Relaxed crystal structures

Nb2In (I4/mmm), relaxed in r2SCAN:
{"group": "I4/mmm", "cell": {"a": 3.498, "c": 9.493}, "sites": [["Nb", "4e", 0, 0, 0.3194], ["In", "2a", 0, 0, 0]]}

HfNbGe (I4/mmm), relaxed in PBEsol:
{"group": "I4/mmm", "cell": {"a": 3.815, "c": 14.684}, "sites": [["Hf", "4e", 0, 0, 0.1771], ["Nb", "4c", 0, 0.5, 0], ["Ge", "4e", 0, 0, 0.3638]]}

HfNbSi (P4/nmm), relaxed in r2SCAN:
{"group": "P4/nmm", "origin": 2, "cell": {"a": 3.794, "c": 7.388}, "sites": [["Hf", "2c", 0.25, 0.25, 0.3639], ["Nb", "2a", 0.75, 0.25, 0], ["Si", "2c", 0.25, 0.25, 0.7366]]}

TiNbSn (Cmcm), relaxed in r2SCAN:
{"group": "Cmcm", "cell": {"a": 3.519, "b": 14.007, "c": 4.547}, "sites": [["Ti", "4c", 0, 0.0733, 0.25], ["Nb", "4c", 0, 0.7381, 0.25], ["Sn", "4c", 0, 0.4014, 0.25]]}

TiNbSn (Cmcm), no spin, relaxed in r2SCAN:
{"group": "Cmcm", "cell": {"a": 3.516, "b": 14.012, "c": 4.534}, "sites": [["Ti", "4c", 0, 0.0753, 0.25], ["Nb", "4c", 0, 0.7383, 0.25], ["Sn", "4c", 0, 0.4023, 0.25]]}
